Relaxed structures from a DFT study of atomic H adsorbed on Mo(110) precovered with 2.3 PhEt per nm²

They can include metastable forms and reference structures, such as a clean host or a free molecule. Learned potentials proposed many of the starting structures, and made any amorphous part.

A slab (C32H41Mo100), relaxed in rev-vdW-DF2 with the first 50 atoms held:
173
Lattice="13.6343 0 0 -4.5448 12.8545 0 0 0 25" pbc="T T F"
Mo 0 0 6
Mo 2.727 0 6
Mo 5.454 0 6
Mo 8.181 0 6
Mo 10.907 0 6
Mo -0.909 2.571 6
Mo 1.818 2.571 6
Mo 4.545 2.571 6
Mo 7.272 2.571 6
Mo 9.998 2.571 6
Mo -1.818 5.142 6
Mo 0.909 5.142 6
Mo 3.636 5.142 6
Mo 6.363 5.142 6
Mo 9.089 5.142 6
Mo -2.727 7.713 6
Mo 0 7.713 6
Mo 2.727 7.713 6
Mo 5.454 7.713 6
Mo 8.181 7.713 6
Mo -3.636 10.284 6
Mo -0.909 10.284 6
Mo 1.818 10.284 6
Mo 4.545 10.284 6
Mo 7.272 10.284 6
Mo 0.909 1.286 8.226
Mo 3.636 1.286 8.226
Mo 6.363 1.286 8.226
Mo 9.089 1.286 8.226
Mo 11.816 1.286 8.226
Mo 0 3.856 8.226
Mo 2.727 3.856 8.226
Mo 5.454 3.856 8.226
Mo 8.181 3.856 8.226
Mo 10.907 3.856 8.226
Mo -0.909 6.427 8.226
Mo 1.818 6.427 8.226
Mo 4.545 6.427 8.226
Mo 7.272 6.427 8.226
Mo 9.999 6.427 8.226
Mo -1.818 8.998 8.226
Mo 0.909 8.998 8.226
Mo 3.636 8.998 8.226
Mo 6.363 8.998 8.226
Mo 9.089 8.998 8.226
Mo -2.727 11.569 8.226
Mo 0 11.569 8.226
Mo 2.727 11.569 8.226
Mo 5.454 11.569 8.226
Mo 8.181 11.569 8.226
Mo 2.723 0.003 10.434
Mo 10.894 0.009 10.449
Mo 4.543 2.582 10.429
Mo 10.001 2.566 10.435
Mo 6.367 5.128 10.448
Mo 11.817 5.129 10.434
Mo 0.011 7.712 10.427
Mo 2.713 7.731 10.447
Mo 8.174 7.713 10.427
Mo -3.636 10.295 10.436
Mo 1.814 10.302 10.448
Mo 3.635 12.841 10.436
Mo 5.439 0.018 10.464
Mo -0.908 2.575 10.47
Mo 1.838 2.567 10.453
Mo 7.284 2.555 10.467
Mo 0.882 5.143 10.45
Mo 9.096 5.138 10.475
Mo 3.618 5.164 10.481
Mo -2.725 7.712 10.467
Mo 5.466 7.688 10.455
Mo -0.914 10.287 10.473
Mo 4.567 10.263 10.481
Mo 7.297 10.281 10.453
Mo 9.088 12.848 10.468
Mo 6.363 1.284 12.533
Mo 0.909 1.307 12.637
Mo 11.81 1.252 12.638
Mo 8.167 3.849 12.646
Mo 0.06 3.867 12.568
Mo 2.759 3.89 12.553
Mo 5.47 3.851 12.575
Mo 4.569 6.447 12.572
Mo 10.022 6.427 12.553
Mo -1.831 8.999 12.552
Mo 3.636 8.984 12.583
Mo 5.429 11.519 12.577
Mo 0.01 11.582 12.646
Mo 2.69 11.585 12.587
Mo 8.119 11.553 12.572
Mo 3.649 1.311 12.721
Mo 9.074 1.265 12.72
Mo 10.913 3.852 12.701
Mo -0.901 6.441 12.667
Mo 1.837 6.414 12.748
Mo 7.283 6.441 12.716
Mo 0.903 8.975 12.7
Mo 9.095 8.977 12.674
Mo -2.732 11.569 12.706
Mo 6.383 8.998 12.755
H 3.96 10.679 13.704
C 8.868 7.263 14.647
C -0.661 8.166 14.635
C 8.579 2.683 14.739
C 0.313 5.89 14.742
C 7.887 9.536 14.74
C -0.398 12.749 14.745
C 1.308 0.266 14.784
C 10.523 1.164 14.779
C 2.204 1.413 14.785
C 11.419 2.312 14.78
C 9.472 3.84 14.766
C -0.856 6.734 14.841
C 6.415 7.538 14.837
C 1.789 7.884 14.848
C 9.06 8.696 14.847
C -1.289 11.591 14.768
C 3.634 1.24 14.932
C 9.092 1.338 14.933
C 10.894 3.647 14.915
C 1.676 6.429 14.911
H 9.744 6.646 14.921
C 7.558 6.667 14.892
H -1.534 8.786 14.912
C 0.651 8.759 14.883
C 6.523 8.998 14.917
C -2.712 11.782 14.915
H 10.926 0.211 15.136
H 0.285 0.417 15.143
H 12.444 2.161 15.132
H 1.799 2.367 15.138
H 7.56 2.842 15.109
H 0.198 4.844 15.076
H 8 10.584 15.071
H 0.624 12.592 15.108
H 9.074 4.76 15.184
H 5.464 7.123 15.195
H 2.743 8.297 15.199
H -0.889 10.672 15.191
H 11.482 4.395 15.447
H 7.457 5.717 15.421
H -1.736 6.388 15.387
H 9.939 9.047 15.39
H 0.755 9.719 15.394
H 5.502 2.08 15.537
H 4.178 3.241 15.5
H -3.297 11.039 15.458
H 7.237 0.482 15.558
H 2.558 4.595 15.555
H 3.663 5.964 15.599
H 5.651 10.81 15.642
H 4.041 12.207 15.579
H 4.56 9.43 15.691
C 8.309 0.393 15.814
C 4.431 2.204 15.782
C 2.62 5.667 15.815
C 5.608 9.73 15.873
C 8.514 0.674 17.308
C 4.212 1.992 17.285
C 2.311 5.863 17.305
C 5.975 9.494 17.343
H 1.282 5.546 17.538
H 7.009 9.812 17.547
H 9.572 0.555 17.589
H 4.488 0.968 17.583
H 8.213 1.702 17.563
H 3.155 2.147 17.555
H 2.406 6.922 17.59
H 5.897 8.426 17.601
H 4.82 2.694 17.875
H 2.999 5.276 17.933
H 3.374 12.836 17.924
H 5.306 10.057 18.013

A slab (C32H41Mo100), relaxed in rev-vdW-DF2 with the first 50 atoms held:
173
Lattice="13.6343 0 0 -4.5448 12.8545 0 0 0 25" pbc="T T F"
Mo 0 0 6
Mo 2.727 0 6
Mo 5.454 0 6
Mo 8.181 0 6
Mo 10.907 0 6
Mo -0.909 2.571 6
Mo 1.818 2.571 6
Mo 4.545 2.571 6
Mo 7.272 2.571 6
Mo 9.998 2.571 6
Mo -1.818 5.142 6
Mo 0.909 5.142 6
Mo 3.636 5.142 6
Mo 6.363 5.142 6
Mo 9.089 5.142 6
Mo -2.727 7.713 6
Mo 0 7.713 6
Mo 2.727 7.713 6
Mo 5.454 7.713 6
Mo 8.181 7.713 6
Mo -3.636 10.284 6
Mo -0.909 10.284 6
Mo 1.818 10.284 6
Mo 4.545 10.284 6
Mo 7.272 10.284 6
Mo 0.909 1.286 8.226
Mo 3.636 1.286 8.226
Mo 6.363 1.286 8.226
Mo 9.089 1.286 8.226
Mo 11.816 1.286 8.226
Mo 0 3.856 8.226
Mo 2.727 3.856 8.226
Mo 5.454 3.856 8.226
Mo 8.181 3.856 8.226
Mo 10.907 3.856 8.226
Mo -0.909 6.427 8.226
Mo 1.818 6.427 8.226
Mo 4.545 6.427 8.226
Mo 7.272 6.427 8.226
Mo 9.999 6.427 8.226
Mo -1.818 8.998 8.226
Mo 0.909 8.998 8.226
Mo 3.636 8.998 8.226
Mo 6.363 8.998 8.226
Mo 9.089 8.998 8.226
Mo -2.727 11.569 8.226
Mo 0 11.569 8.226
Mo 2.727 11.569 8.226
Mo 5.454 11.569 8.226
Mo 8.181 11.569 8.226
Mo 2.727 0.004 10.436
Mo 10.904 0.008 10.427
Mo -0.899 2.565 10.449
Mo 4.551 2.575 10.443
Mo 0.895 5.148 10.433
Mo 6.353 5.127 10.436
Mo 2.722 7.733 10.44
Mo 8.186 7.713 10.43
Mo -3.631 10.288 10.429
Mo 4.529 10.287 10.438
Mo 3.644 12.833 10.448
Mo 0.001 -0.001 10.473
Mo 5.44 0.009 10.461
Mo 1.814 2.571 10.477
Mo 7.301 2.553 10.48
Mo 10.024 2.572 10.461
Mo 11.8 5.13 10.477
Mo 3.622 5.153 10.455
Mo 9.073 5.152 10.451
Mo -2.714 7.719 10.472
Mo 0.024 7.705 10.452
Mo 5.459 7.706 10.457
Mo -0.922 10.282 10.472
Mo 1.802 10.295 10.47
Mo 7.275 10.283 10.466
Mo 6.398 1.326 12.578
Mo 10.875 3.841 12.571
Mo 2.775 3.868 12.56
Mo 5.424 3.896 12.581
Mo 8.183 3.861 12.592
Mo 4.532 6.434 12.574
Mo -1.82 8.979 12.55
Mo 0.902 8.994 12.612
Mo 3.658 8.992 12.56
Mo 6.295 8.991 12.577
Mo 8.174 11.531 12.552
Mo 0.039 11.589 12.639
Mo 2.739 11.603 12.6
Mo 0.914 1.284 12.654
Mo 3.642 1.3 12.74
Mo 11.8 1.267 12.694
Mo 0.01 3.889 12.689
Mo -0.931 6.428 12.718
Mo 1.836 6.428 12.683
Mo 7.25 6.447 12.687
Mo 9.993 6.43 12.741
Mo 9.071 8.977 12.663
Mo -2.733 11.553 12.694
Mo 5.471 11.568 12.686
Mo 9.096 1.28 12.754
H 6.694 3 13.706
C 1.653 4.703 14.581
C 7.319 8.074 14.601
H 0.582 9.175 14.739
C 6.981 12.317 14.655
C 4.516 12.514 14.725
C 1.339 0.059 14.761
C 2.179 1.257 14.758
C 10.477 1.701 14.827
C 0.335 4.112 14.848
H 2.526 4.06 14.819
C -0.776 5.023 14.833
C 8.403 5.882 14.818
C 8.596 8.764 14.836
C -1.179 11.509 14.769
C -0.343 12.704 14.751
C 11.674 0.902 14.873
C 9.13 1.127 14.911
C 3.617 1.165 14.946
C 1.88 6.107 14.903
C -0.588 6.465 14.904
C 9.719 6.508 14.915
C 7.182 6.643 14.879
C 0.772 6.997 14.939
C 9.784 7.96 14.859
H 6.412 8.663 14.866
C -2.603 11.615 14.914
C 5.689 11.678 14.864
H 7.854 11.695 14.928
H -0.731 10.58 15.124
H 3.56 12.064 15.051
H 0.685 12.593 15.114
H 0.336 0.161 15.167
H 1.733 2.156 15.182
H 10.557 2.733 15.194
H 11.9 4.637 15.194
H 8.347 4.837 15.152
H -2.93 8.427 15.231
H 2.837 6.421 15.326
H 5.076 6.611 15.269
H 12.529 1.298 15.424
H 0.235 3.195 15.433
H -1.361 7.043 15.412
C 1.007 8.395 15.445
H 8.589 9.713 15.377
H 5.618 10.721 15.383
H -3.152 10.821 15.421
H 5.879 5.04 15.46
H 10.486 5.976 15.482
H 2.091 8.587 15.484
H 5.366 2.196 15.635
H 7.147 1.336 15.661
H 8.085 2.825 15.728
C 5.996 6.122 15.655
H 3.892 3.132 15.777
C 8.151 1.734 15.889
C 4.302 2.116 15.903
H -0.726 8.645 16.775
C 0.372 8.698 16.808
H 0.65 9.707 17.148
C 6.114 6.376 17.165
C 8.51 1.439 17.35
C 4.155 1.679 17.366
H 6.2 7.452 17.379
H 8.553 0.354 17.533
H 4.605 0.687 17.529
H 9.494 1.859 17.607
H 7.007 5.878 17.574
H 0.721 7.971 17.558
H 3.095 1.618 17.657
H 5.232 5.989 17.699
H 7.764 1.872 18.035
H 4.654 2.392 18.041

A slab (C32H41Mo100), relaxed in rev-vdW-DF2 with the first 50 atoms held:
173
Lattice="13.6343 0 0 -4.5448 12.8545 0 0 0 25" pbc="T T F"
Mo 0 0 6
Mo 2.727 0 6
Mo 5.454 0 6
Mo 8.181 0 6
Mo 10.907 0 6
Mo -0.909 2.571 6
Mo 1.818 2.571 6
Mo 4.545 2.571 6
Mo 7.272 2.571 6
Mo 9.998 2.571 6
Mo -1.818 5.142 6
Mo 0.909 5.142 6
Mo 3.636 5.142 6
Mo 6.363 5.142 6
Mo 9.089 5.142 6
Mo -2.727 7.713 6
Mo 0 7.713 6
Mo 2.727 7.713 6
Mo 5.454 7.713 6
Mo 8.181 7.713 6
Mo -3.636 10.284 6
Mo -0.909 10.284 6
Mo 1.818 10.284 6
Mo 4.545 10.284 6
Mo 7.272 10.284 6
Mo 0.909 1.286 8.226
Mo 3.636 1.286 8.226
Mo 6.363 1.286 8.226
Mo 9.089 1.286 8.226
Mo 11.816 1.286 8.226
Mo 0 3.856 8.226
Mo 2.727 3.856 8.226
Mo 5.454 3.856 8.226
Mo 8.181 3.856 8.226
Mo 10.907 3.856 8.226
Mo -0.909 6.427 8.226
Mo 1.818 6.427 8.226
Mo 4.545 6.427 8.226
Mo 7.272 6.427 8.226
Mo 9.999 6.427 8.226
Mo -1.818 8.998 8.226
Mo 0.909 8.998 8.226
Mo 3.636 8.998 8.226
Mo 6.363 8.998 8.226
Mo 9.089 8.998 8.226
Mo -2.727 11.569 8.226
Mo 0 11.569 8.226
Mo 2.727 11.569 8.226
Mo 5.454 11.569 8.226
Mo 8.181 11.569 8.226
Mo 8.168 -0.001 10.419
Mo 1.82 2.568 10.434
Mo 7.28 2.553 10.449
Mo 10.002 2.582 10.427
Mo 3.646 5.141 10.429
Mo 11.809 5.15 10.431
Mo 0 7.727 10.444
Mo 5.46 7.706 10.43
Mo 1.818 10.299 10.436
Mo 7.284 10.287 10.435
Mo -4.539 12.839 10.435
Mo 2.699 0.001 10.457
Mo 5.427 0.022 10.482
Mo 10.897 0.003 10.459
Mo -0.906 2.573 10.476
Mo 4.534 2.592 10.459
Mo 0.909 5.143 10.476
Mo 6.361 5.13 10.476
Mo 9.085 5.156 10.476
Mo -2.716 7.692 10.468
Mo 2.734 7.707 10.48
Mo 8.169 7.736 10.455
Mo -3.609 10.262 10.496
Mo -0.889 10.284 10.459
Mo 4.557 10.276 10.471
Mo 11.836 1.216 12.58
Mo 6.378 1.286 12.589
Mo -0.031 3.841 12.578
Mo 5.452 3.846 12.56
Mo 1.825 6.394 12.578
Mo 10.004 6.442 12.567
Mo 3.624 9.018 12.578
Mo 9.059 9.007 12.593
Mo -2.738 11.587 12.597
Mo -0.018 11.569 12.563
Mo 2.744 11.594 12.572
Mo 5.461 11.556 12.58
Mo 8.162 11.576 12.576
Mo 0.901 1.296 12.738
Mo 3.665 1.278 12.735
Mo 9.086 1.271 12.654
Mo 2.721 3.844 12.692
Mo 10.894 3.825 12.676
Mo 8.182 3.865 12.728
Mo -0.896 6.432 12.684
Mo 7.278 6.414 12.732
Mo 4.55 6.453 12.704
Mo 0.88 8.991 12.732
Mo 6.342 9.016 12.721
Mo -1.848 9.01 12.774
H 2.361 10.001 13.634
C 10.572 1.91 14.525
C 1.157 2.975 14.62
C 4.816 8.196 14.613
C 2.217 0.745 14.718
C 8.134 2.147 14.736
C 0.564 7.078 14.681
C 7.276 7.992 14.683
H 11.43 1.242 14.774
C 9.28 1.275 14.815
C 10.787 3.33 14.838
C -1.885 7.402 14.762
C 3.538 1.355 14.9
C 0.995 1.53 14.896
C 3.613 2.802 14.886
H 0.277 3.581 14.92
C 2.445 3.628 14.885
C 8.278 3.592 14.896
C 9.616 4.15 14.889
C 5.828 5.967 14.869
C -0.756 6.505 14.874
C 7.16 6.544 14.885
C 4.644 6.769 14.885
C 0.765 8.504 14.913
H 3.949 8.821 14.908
C -1.756 8.861 14.935
C 6.112 8.856 14.874
C -0.38 9.368 14.875
H 1.415 6.427 14.951
H 8.226 8.417 15.043
H 7.173 1.721 15.075
H 10.772 7.001 15.074
H -2.396 12.554 15.061
H 4.553 3.237 15.24
H 5.739 4.935 15.222
H -0.243 10.392 15.248
H 9.726 5.163 15.287
H 5.495 12.21 15.263
H 4.323 0.79 15.41
H 11.673 3.632 15.402
H 2.474 4.586 15.406
H -0.879 5.537 15.362
H 3.752 6.41 15.403
H 1.662 8.832 15.441
H 7.501 4.114 15.454
H 7.94 6.05 15.465
H 3.74 12.356 15.49
C 9.246 0.026 15.644
H 9.882 9.29 15.622
H 13.385 0.037 15.829
H -2.638 10.64 15.751
H 7.025 10.557 15.84
C -2.713 9.547 15.891
C 0.066 1.083 16.007
H 12.788 1.7 15.995
C 6.189 9.853 16.008
H 5.262 10.443 16.013
C 9.474 0.299 17.137
H 10.45 0.782 17.303
C 0.721 1.208 17.39
H 7.294 8.598 17.421
C -2.448 9.188 17.358
C 6.351 9.162 17.37
H 1.611 0.566 17.468
H 8.695 0.968 17.533
H -2.558 8.105 17.525
H 1.039 2.245 17.581
H 5.527 8.454 17.553
H -1.425 9.469 17.654
H 4.907 12.221 17.722
H -3.152 9.708 18.025
H 0.019 0.915 18.185
H 6.354 9.9 18.187

A slab (C32H41Mo100), relaxed in rev-vdW-DF2 with the first 50 atoms held:
173
Lattice="13.6343 0 0 -4.5448 12.8545 0 0 0 25" pbc="T T F"
Mo 0 0 6
Mo 2.727 0 6
Mo 5.454 0 6
Mo 8.181 0 6
Mo 10.907 0 6
Mo -0.909 2.571 6
Mo 1.818 2.571 6
Mo 4.545 2.571 6
Mo 7.272 2.571 6
Mo 9.998 2.571 6
Mo -1.818 5.142 6
Mo 0.909 5.142 6
Mo 3.636 5.142 6
Mo 6.363 5.142 6
Mo 9.089 5.142 6
Mo -2.727 7.713 6
Mo 0 7.713 6
Mo 2.727 7.713 6
Mo 5.454 7.713 6
Mo 8.181 7.713 6
Mo -3.636 10.284 6
Mo -0.909 10.284 6
Mo 1.818 10.284 6
Mo 4.545 10.284 6
Mo 7.272 10.284 6
Mo 0.909 1.286 8.226
Mo 3.636 1.286 8.226
Mo 6.363 1.286 8.226
Mo 9.089 1.286 8.226
Mo 11.816 1.286 8.226
Mo 0 3.856 8.226
Mo 2.727 3.856 8.226
Mo 5.454 3.856 8.226
Mo 8.181 3.856 8.226
Mo 10.907 3.856 8.226
Mo -0.909 6.427 8.226
Mo 1.818 6.427 8.226
Mo 4.545 6.427 8.226
Mo 7.272 6.427 8.226
Mo 9.999 6.427 8.226
Mo -1.818 8.998 8.226
Mo 0.909 8.998 8.226
Mo 3.636 8.998 8.226
Mo 6.363 8.998 8.226
Mo 9.089 8.998 8.226
Mo -2.727 11.569 8.226
Mo 0 11.569 8.226
Mo 2.727 11.569 8.226
Mo 5.454 11.569 8.226
Mo 8.181 11.569 8.226
Mo 10.901 -0.001 10.428
Mo -0.908 2.591 10.427
Mo 4.554 2.557 10.44
Mo 0.907 5.139 10.44
Mo 6.351 5.145 10.448
Mo -2.735 7.732 10.446
Mo 2.732 7.709 10.435
Mo 8.185 7.702 10.43
Mo -3.619 10.272 10.427
Mo 4.543 10.277 10.428
Mo -1.814 12.834 10.447
Mo 5.429 0.008 10.456
Mo 13.626 0.008 10.46
Mo 1.827 2.562 10.465
Mo 7.285 2.582 10.48
Mo 10.02 2.566 10.458
Mo 3.641 5.139 10.481
Mo 9.064 5.141 10.458
Mo 11.79 5.158 10.48
Mo 0.014 7.697 10.468
Mo 5.455 7.713 10.475
Mo -0.891 10.272 10.472
Mo 1.833 10.285 10.467
Mo 7.272 10.281 10.462
Mo 3.626 12.851 10.471
Mo 2.736 11.588 12.549
Mo 0.889 1.304 12.56
Mo 0.012 3.841 12.573
Mo 10.911 3.834 12.581
Mo 2.687 3.85 12.565
Mo 8.209 3.869 12.568
Mo -0.916 6.389 12.556
Mo -1.825 8.972 12.602
Mo 0.891 8.989 12.644
Mo 6.383 9.036 12.551
Mo -2.737 11.544 12.571
Mo 0.043 11.559 12.609
Mo 8.24 11.585 12.566
Mo 3.634 1.29 12.733
Mo 6.389 1.282 12.723
Mo 9.095 1.273 12.749
Mo 11.84 1.278 12.691
Mo 5.448 3.827 12.684
Mo 1.812 6.411 12.749
Mo 4.544 6.44 12.658
Mo 7.3 6.442 12.693
Mo 10.023 6.41 12.746
Mo 3.649 9.016 12.699
Mo 9.088 9.002 12.675
Mo 5.475 11.591 12.663
H 2.118 0.295 13.627
C 3.884 3.081 14.616
C 7.596 8.268 14.635
C 7.248 12.511 14.601
C 10.06 8.072 14.717
C 10.707 1.848 14.807
C 6.315 2.748 14.799
C 5.208 3.667 14.847
C 3.294 6.469 14.769
C 4.129 7.668 14.769
C 1.264 7.866 14.764
C 2.095 9.063 14.773
H 0.403 11.478 14.794
C 5.971 11.818 14.835
C 11.927 1.087 14.881
C 9.39 1.221 14.916
C 6.127 1.304 14.912
H 3.017 3.726 14.855
C 8.646 6.033 14.851
C 9.988 6.608 14.903
C 7.449 6.829 14.87
H 6.724 8.89 14.912
C 8.888 8.908 14.852
C 3.522 8.966 14.916
H 8.156 11.923 14.861
C 4.783 12.623 14.867
C 4.766 0.788 14.993
C 3.67 1.685 14.962
C 1.855 6.552 14.954
H -2.616 8.525 15.037
H 10.762 2.895 15.14
H 7.285 3.136 15.131
H 0.237 7.975 15.13
H 1.642 9.991 15.126
H 8.568 5.005 15.228
H 3.746 5.573 15.193
H 5.135 7.569 15.171
H 3.866 12.156 15.245
H 0.402 1.153 15.281
H 6.901 0.736 15.428
H 2.719 1.388 15.406
H 5.329 4.593 15.413
H 6.593 6.442 15.428
H 4.068 9.762 15.423
H 8.958 9.868 15.365
H 5.98 10.871 15.38
H 8.631 1.754 15.491
H -0.436 2.702 15.488
C -0.014 12.247 15.511
H 11.071 4.899 15.647
H 0.112 5.493 15.619
H -1.633 6.392 15.557
H -1.098 12.057 15.56
C -0.531 1.615 15.667
H 1.598 4.579 15.777
C 11.01 5.987 15.829
C 1.172 5.588 15.902
H 1.731 12.008 16.826
C 0.633 11.951 16.869
C 12.98 1.337 17.172
H 0.363 10.942 17.214
C 10.723 6.261 17.311
H 12.918 0.256 17.37
C 1.294 6.022 17.368
H 0.825 7.005 17.529
H 10.688 7.343 17.511
H 12.072 1.807 17.582
H 9.752 5.835 17.609
H 0.289 12.677 17.622
H 0.215 1.735 17.719
H 2.35 6.101 17.669
H 0.803 5.297 18.035
H 11.501 5.819 17.952

A slab (C32H40Mo100), relaxed in rev-vdW-DF2 with the first 50 atoms held:
172
Lattice="13.6343 0 0 -4.5448 12.8545 0 0 0 25" pbc="T T F"
Mo 0 0 6
Mo 2.727 0 6
Mo 5.454 0 6
Mo 8.181 0 6
Mo 10.907 0 6
Mo -0.909 2.571 6
Mo 1.818 2.571 6
Mo 4.545 2.571 6
Mo 7.272 2.571 6
Mo 9.998 2.571 6
Mo -1.818 5.142 6
Mo 0.909 5.142 6
Mo 3.636 5.142 6
Mo 6.363 5.142 6
Mo 9.089 5.142 6
Mo -2.727 7.713 6
Mo 0 7.713 6
Mo 2.727 7.713 6
Mo 5.454 7.713 6
Mo 8.181 7.713 6
Mo -3.636 10.284 6
Mo -0.909 10.284 6
Mo 1.818 10.284 6
Mo 4.545 10.284 6
Mo 7.272 10.284 6
Mo 0.909 1.286 8.226
Mo 3.636 1.286 8.226
Mo 6.363 1.286 8.226
Mo 9.089 1.286 8.226
Mo 11.816 1.286 8.226
Mo 0 3.856 8.226
Mo 2.727 3.856 8.226
Mo 5.454 3.856 8.226
Mo 8.181 3.856 8.226
Mo 10.907 3.856 8.226
Mo -0.909 6.427 8.226
Mo 1.818 6.427 8.226
Mo 4.545 6.427 8.226
Mo 7.272 6.427 8.226
Mo 9.999 6.427 8.226
Mo -1.818 8.998 8.226
Mo 0.909 8.998 8.226
Mo 3.636 8.998 8.226
Mo 6.363 8.998 8.226
Mo 9.089 8.998 8.226
Mo -2.727 11.569 8.226
Mo 0 11.569 8.226
Mo 2.727 11.569 8.226
Mo 5.454 11.569 8.226
Mo 8.181 11.569 8.226
Mo 2.724 0.004 10.436
Mo 10.902 0.009 10.429
Mo -0.899 2.566 10.448
Mo 4.549 2.573 10.437
Mo 0.897 5.147 10.433
Mo 6.356 5.129 10.433
Mo 2.724 7.731 10.441
Mo 8.186 7.716 10.432
Mo -3.631 10.29 10.43
Mo 4.528 10.286 10.437
Mo 3.644 12.833 10.447
Mo -0.001 0.001 10.474
Mo 5.442 0.016 10.467
Mo 1.814 2.57 10.48
Mo 7.299 2.555 10.48
Mo 10.025 2.571 10.46
Mo 9.066 5.148 10.457
Mo 11.801 5.132 10.477
Mo 3.624 5.151 10.46
Mo -2.716 7.717 10.472
Mo 0.024 7.705 10.451
Mo 5.46 7.706 10.459
Mo -0.922 10.283 10.47
Mo 1.8 10.295 10.471
Mo 7.274 10.285 10.466
Mo -1.82 8.978 12.547
Mo 6.375 1.328 12.557
Mo 10.879 3.847 12.567
Mo 2.778 3.866 12.56
Mo 5.446 3.88 12.57
Mo 8.174 3.881 12.579
Mo 4.534 6.431 12.572
Mo 0.902 8.994 12.614
Mo 3.653 8.987 12.561
Mo 6.297 8.987 12.579
Mo 8.165 11.536 12.553
Mo 0.027 11.579 12.641
Mo 2.736 11.597 12.597
Mo 0.914 1.282 12.655
Mo 3.649 1.303 12.746
Mo 11.79 1.274 12.691
Mo 0.009 3.891 12.688
Mo -0.928 6.429 12.718
Mo 1.837 6.427 12.685
Mo 7.25 6.442 12.694
Mo 9.997 6.436 12.745
Mo 9.07 8.981 12.664
Mo -2.736 11.554 12.698
Mo 5.461 11.57 12.681
Mo 9.066 1.302 12.751
C 1.656 4.709 14.58
C 7.317 8.074 14.605
C 6.968 12.327 14.649
H 0.583 9.179 14.742
C 4.502 12.516 14.727
C 1.333 0.063 14.764
C 2.176 1.257 14.763
C 10.455 1.706 14.838
C 0.338 4.115 14.845
H 2.53 4.065 14.815
C -0.774 5.026 14.832
C 8.405 5.882 14.813
C 8.594 8.765 14.838
C -1.188 11.506 14.772
C -0.349 12.699 14.757
C 11.654 0.912 14.872
C 9.113 1.127 14.906
C 3.615 1.162 14.95
C 1.881 6.111 14.905
C -0.587 6.468 14.905
C 9.721 6.509 14.917
C 7.184 6.642 14.883
C 0.773 7 14.941
C 9.782 7.962 14.864
H 6.41 8.662 14.871
C -2.614 11.616 14.916
C 5.677 11.684 14.859
H 7.841 11.708 14.927
H 8.35 4.835 15.147
H -0.744 10.577 15.13
H 3.547 12.062 15.05
H 0.678 12.583 15.122
H 0.329 0.169 15.166
H 1.733 2.158 15.184
H 10.532 2.739 15.205
H 11.902 4.639 15.193
H -2.933 8.431 15.235
H 2.839 6.427 15.325
H 5.079 6.603 15.287
H 12.513 1.311 15.416
H 0.24 3.2 15.434
H -1.361 7.045 15.414
C 1.007 8.399 15.448
H 8.586 9.715 15.378
H 5.611 10.725 15.375
H -3.165 10.824 15.425
H 5.89 5.036 15.475
H 10.488 5.978 15.484
H 2.091 8.59 15.486
H 7.111 1.323 15.598
H 5.359 2.228 15.604
H 8.023 2.831 15.651
C 6.004 6.119 15.668
C 8.102 1.746 15.844
H 3.866 3.127 15.787
C 4.303 2.121 15.898
H -0.725 8.646 16.779
C 0.373 8.7 16.812
C 6.133 6.376 17.176
H 0.65 9.709 17.152
C 8.423 1.493 17.323
C 4.198 1.674 17.361
H 6.217 7.454 17.387
H 8.476 0.414 17.534
H 4.678 0.694 17.51
H 9.394 1.934 17.595
H 7.03 5.883 17.58
H 0.724 7.973 17.561
H 3.145 1.582 17.671
H 5.255 5.989 17.718
H 7.653 1.932 17.976
H 4.689 2.398 18.03
